Relaxed structures from a DFT study of BCl3 adsorbed on fluorinated β-Ga2O3(010), with 2.9 terminal F and 8.7 bridging F per nm²

They can include metastable forms and reference structures, such as a clean host or a free molecule. Learned potentials proposed many of the starting structures, and made any amorphous part.

A slab (BCl3F32Ga48O56), relaxed in r2SCAN+rVV10 with the first 48 atoms held:
140
Lattice="11.595 0 0 -2.9132 11.8541 0 0 0 31" pbc="T T F"
F 0.421 1.846 5.002
F 6.207 1.847 5.006
F 2.45 10.017 5.001
F 8.243 10.016 5
F 1.438 5.93 5.186
F 7.235 5.929 5.186
F 4.337 5.929 5.371
F 10.134 5.93 5.371
Ga 0.072 5.023 6.224
Ga 5.868 5.022 6.224
Ga 2.802 6.839 6.224
Ga 8.6 6.838 6.224
F 1.545 0.019 6.572
F 7.342 0.02 6.572
Ga 1.179 1.976 6.566
Ga 6.975 1.976 6.567
O 1.456 3.825 6.609
F 4.438 3.794 6.647
O 7.253 3.825 6.608
F 10.237 3.793 6.646
O 1.418 8.035 6.608
O 7.216 8.034 6.609
F -1.565 8.067 6.646
F 4.232 8.066 6.645
Ga 1.692 9.885 6.566
Ga 7.489 9.884 6.566
F 1.327 11.842 6.574
F 7.125 11.844 6.573
O 0.003 5.939 7.832
O 2.871 5.923 7.832
O 5.801 5.938 7.832
O 8.669 5.922 7.832
O 2.711 2.022 7.922
O 8.508 2.022 7.923
Ga 2.882 4.02 7.894
Ga 8.68 4.019 7.893
Ga -0.009 7.841 7.893
Ga 5.79 7.84 7.894
O 0.161 9.838 7.921
O 5.959 9.839 7.92
Ga 4.268 1.071 8.055
Ga 10.066 1.071 8.054
O 0.104 1.823 8.086
O 5.9 1.823 8.087
O 2.77 10.037 8.085
O 8.567 10.038 8.085
Ga -1.396 10.79 8.053
Ga 4.402 10.79 8.053
Ga -0.034 4.845 9.316
Ga 5.766 4.849 9.32
Ga 2.907 7.014 9.32
Ga 8.712 7.011 9.322
O 4.16 3.97 9.374
O 9.955 3.969 9.373
O -1.283 7.9 9.374
O 4.515 7.889 9.375
O 1.542 3.849 9.469
O 7.334 3.844 9.47
O 1.339 8.022 9.471
O 7.135 8.007 9.467
O 4.268 0.075 9.611
O 10.064 0.058 9.586
Ga 1.347 1.857 9.559
Ga 7.13 1.853 9.566
Ga 1.533 10.017 9.568
Ga 7.33 10.002 9.559
O -1.389 11.801 9.583
O 4.408 11.797 9.587
O 0.062 5.884 10.845
Ga 2.993 4.077 10.886
Ga 8.774 4.072 10.887
O 5.858 5.857 10.868
O 2.808 5.993 10.863
O 8.605 5.986 10.86
Ga -0.105 7.799 10.891
Ga 5.697 7.774 10.886
O 2.795 2.085 10.99
O 8.589 2.081 10.979
O 0.089 9.785 10.992
O 5.886 9.77 10.98
Ga 10.162 1.081 11.127
O 0.173 1.96 11.073
O 5.966 1.958 11.09
O 2.695 9.922 11.092
O 8.507 9.89 11.072
Ga -1.488 10.776 11.12
Ga 4.315 10.773 11.128
Ga 4.364 1.068 11.19
O 4.186 4.145 12.407
O 10.015 4.111 12.359
Ga 5.844 4.838 12.4
Ga 0.034 4.885 12.375
Ga 2.825 7.019 12.385
Ga 8.616 6.989 12.398
O -1.339 7.725 12.371
O 4.462 7.747 12.36
Ga 1.453 1.901 12.547
O 1.584 3.925 12.496
O 7.414 3.907 12.531
O 1.265 7.95 12.529
O 7.068 7.952 12.519
O 1.462 0.006 12.61
Ga 7.257 1.897 12.562
Ga 7.23 9.944 12.552
Ga 1.437 9.978 12.594
O 7.225 11.844 12.615
O 4.377 11.85 12.618
O 4.338 0.028 12.725
F -0.088 2.139 13.802
O 2.895 2.144 13.818
F 5.75 2.123 13.804
O 8.691 2.104 13.838
O 0 9.738 13.843
F 3.006 9.679 13.782
F 8.785 9.702 13.804
Ga 2.991 3.996 13.86
Ga 8.947 3.95 13.881
F 0.13 5.931 13.877
F 2.848 5.941 13.898
F 8.607 5.912 13.884
F 5.951 5.961 13.852
Ga -0.256 7.895 13.883
Ga 5.541 7.897 13.876
O 5.82 9.738 13.858
Ga 10.071 0.905 14.225
Ga -1.394 10.933 14.211
Ga 4.439 10.934 14.229
Ga 4.275 0.977 14.373
F 2.986 11.776 15.104
F 8.659 11.847 15.072
F 4.581 4.203 15.208
F -0.119 11.839 15.257
F 5.821 11.85 15.265
F 9.716 4.087 15.445
F 4.779 7.704 15.437
F -0.978 7.732 15.463
Cl 2.135 4.035 16.094
B 4.024 3.801 16.453
Cl 4.434 1.952 16.616
Cl 4.577 4.707 17.854
